Relaxed structures from a DFT study of an α-In2Se3-type monolayer of Ga2S3; at +1% biaxial strain

They can include metastable forms, forms that only their symmetry keeps from distorting, and reference structures, such as a clean host or a free molecule. Many lattices were held, and may come from another functional.

A free-standing sheet (2 Ga and 3 S atoms), relaxed in r2SCAN+rVV10:
5
Lattice="3.1427 -1.8144 0 3.1427 1.8144 0 0 0 20" pbc="T T F"
S 5.028 0 7.217
Ga 0.838 0 8.309
S 2.933 0 10
Ga 5.028 0 11.691
S 0.838 0 12.783

A free-standing sheet (2 Ga and 3 S atoms), relaxed in r2SCAN+rVV10:
5
Lattice="3.1427 -1.8144 0 3.1427 1.8144 0 0 0 20" pbc="T T F"
S 6.259 0 7.027
Ga 2.068 0 8.052
S 2.097 0 10.243
Ga 4.217 0 11.781
S 0.024 0 12.897

A free-standing sheet (2 Ga and 3 S atoms), relaxed in r2SCAN+rVV10:
5
Lattice="3.1427 -1.8144 0 3.1427 1.8144 0 0 0 20" pbc="T T F"
S 2.514 0 7.065
Ga 4.609 0 8.09
S 4.609 0 10.281
Ga 2.514 0 11.82
S 0.419 0 12.935

A free-standing sheet (2 Ga and 3 S atoms), relaxed in r2SCAN+rVV10:
5
Lattice="3.1427 -1.8144 0 3.1427 1.8144 0 0 0 20" pbc="T T F"
S 2.458 -1.197 6.994
Ga 1.376 0.63 8.038
S 2.347 0.338 10
Ga 4.752 -0.781 11.962
S 3.733 1.01 13.006

A free-standing sheet (2 Ga and 3 S atoms), relaxed in r2SCAN+rVV10 while held at one point of the path of reversal:
5
Lattice="3.1427 -1.8144 0 3.1427 1.8144 0 0 0 20" pbc="T T F"
S 2.459 -1.197 6.999
Ga 1.376 0.63 8.044
S 2.347 0.338 10.005
Ga 4.752 -0.781 11.967
S 3.733 1.01 13.011

A free-standing sheet (2 Ga and 3 S atoms), relaxed in r2SCAN:
5
Lattice="3.1557 -1.8219 0 3.1557 1.8219 0 0 0 20" pbc="T T F"
S 5.049 0 7.218
Ga 0.842 0 8.305
S 2.945 0 10
Ga 5.049 0 11.695
S 0.842 0 12.782

A free-standing sheet (2 Ga and 3 S atoms), relaxed in r2SCAN:
5
Lattice="3.1557 -1.8219 0 3.1557 1.8219 0 0 0 20" pbc="T T F"
S 0.002 0 7.029
Ga 2.106 0 8.049
S 2.103 0 10.243
Ga 4.206 0 11.783
S 6.31 0 12.894

A free-standing sheet (2 Ga and 3 S atoms), relaxed in r2SCAN:
5
Lattice="3.1557 -1.8219 0 3.1557 1.8219 0 0 0 20" pbc="T T F"
S 2.525 0 7.068
Ga 4.628 0 8.087
S 4.628 0 10.281
Ga 2.525 0 11.823
S 0.421 0 12.932

A free-standing sheet (2 Ga and 3 S atoms), relaxed in r2SCAN:
5
Lattice="3.1557 -1.8219 0 3.1557 1.8219 0 0 0 20" pbc="T T F"
S 2.479 -1.194 6.99
Ga 1.391 0.64 8.028
S 2.341 0.349 10
Ga 4.77 -0.796 11.972
S 3.746 1.001 13.01

A free-standing sheet (2 Ga and 3 S atoms), relaxed in r2SCAN while held at one point of the path of reversal:
5
Lattice="3.1557 -1.8219 0 3.1557 1.8219 0 0 0 20" pbc="T T F"
S 2.479 -1.194 6.995
Ga 1.392 0.64 8.033
S 2.342 0.351 10.005
Ga 4.769 -0.797 11.978
S 3.745 1 13.015

A free-standing sheet (2 Ga and 3 S atoms), relaxed in PBEsol:
5
Lattice="3.1372 -1.8113 0 3.1372 1.8113 0 0 0 20" pbc="T T F"
S 5.02 0 7.223
Ga 0.837 0 8.324
S 2.928 0 10
Ga 5.02 0 11.676
S 0.837 0 12.777

A free-standing sheet (2 Ga and 3 S atoms), relaxed in PBEsol:
5
Lattice="3.1372 -1.8113 0 3.1372 1.8113 0 0 0 20" pbc="T T F"
S 0 0 7.02
Ga 2.092 0 8.058
S 2.092 0 10.255
Ga 4.182 0 11.771
S 6.273 0 12.896

A free-standing sheet (2 Ga and 3 S atoms), relaxed in PBEsol:
5
Lattice="3.1372 -1.8113 0 3.1372 1.8113 0 0 0 20" pbc="T T F"
S 2.51 0 7.063
Ga 4.601 0 8.1
S 4.601 0 10.296
Ga 2.51 0 11.814
S 0.418 0 12.936

A free-standing sheet (2 Ga and 3 S atoms), relaxed in PBEsol:
5
Lattice="3.1372 -1.8113 0 3.1372 1.8113 0 0 0 20" pbc="T T F"
S 2.402 -1.257 7.017
Ga 1.319 0.561 8.075
S 2.391 0.31 10
Ga 4.775 -0.699 11.925
S 3.753 1.084 12.983

A free-standing sheet (2 Ga and 3 S atoms), relaxed in PBEsol while held at one point of the path of reversal:
5
Lattice="3.1372 -1.8113 0 3.1372 1.8113 0 0 0 20" pbc="T T F"
S 2.409 -1.251 7.02
Ga 1.326 0.566 8.077
S 2.396 0.327 10.004
Ga 4.764 -0.714 11.934
S 3.745 1.072 12.99

A free-standing sheet (2 Ga and 3 S atoms), relaxed in LDA:
5
Lattice="3.1092 -1.7951 0 3.1092 1.7951 0 0 0 20" pbc="T T F"
S 4.975 0 7.242
Ga 0.829 0 8.337
S 2.902 0 10
Ga 4.975 0 11.663
S 0.829 0 12.758

A free-standing sheet (2 Ga and 3 S atoms), relaxed in LDA:
5
Lattice="3.1092 -1.7951 0 3.1092 1.7951 0 0 0 20" pbc="T T F"
S 0.001 0 7.04
Ga 2.074 0 8.071
S 2.073 0 10.254
Ga 4.145 0 11.758
S 6.217 0 12.878

A free-standing sheet (2 Ga and 3 S atoms), relaxed in LDA:
5
Lattice="3.1092 -1.7951 0 3.1092 1.7951 0 0 0 20" pbc="T T F"
S 2.487 0 7.082
Ga 4.56 0 8.111
S 4.56 0 10.295
Ga 2.487 0 11.8
S 0.415 0 12.918

A free-standing sheet (2 Ga and 3 S atoms), relaxed in LDA:
5
Lattice="3.1092 -1.7951 0 3.1092 1.7951 0 0 0 20" pbc="T T F"
S 2.355 -1.278 7.048
Ga 1.284 0.521 8.099
S 2.385 0.299 10
Ga 4.751 -0.655 11.901
S 3.735 1.113 12.952

A free-standing sheet (2 Ga and 3 S atoms), relaxed in LDA while held at one point of the path of reversal:
5
Lattice="3.1092 -1.7951 0 3.1092 1.7951 0 0 0 20" pbc="T T F"
S 2.359 -1.273 7.051
Ga 1.288 0.526 8.103
S 2.386 0.304 10.005
Ga 4.745 -0.663 11.908
S 3.73 1.105 12.959
